Relaxed structures from a DFT study of the gas-phase silylation SiCl(CH3)3 + Si2H6 → CH3SiCl(CH3)SiH3 + SiH3CH3

They can include metastable forms and fragments. Learned potentials proposed many of the starting structures.

A free molecule (2 C, 1 Cl, 9 H and 2 Si atoms, singlet), relaxed in ωB97X-D3(BJ):
14
pbc="F F F"
C -1.676 0.652 0.496
H -1.518 1.685 0.143
H -1.971 0.69 1.556
H -2.507 0.215 -0.078
Si -0.117 -0.347 0.289
C 1.273 0.346 1.317
H 2.179 -0.271 1.226
H 0.985 0.383 2.38
H 1.518 1.37 0.989
Si 0.484 -0.576 -1.948
H 1.695 -1.433 -2.069
H 0.789 0.755 -2.547
H -0.626 -1.195 -2.721
Cl -0.507 -2.273 0.966
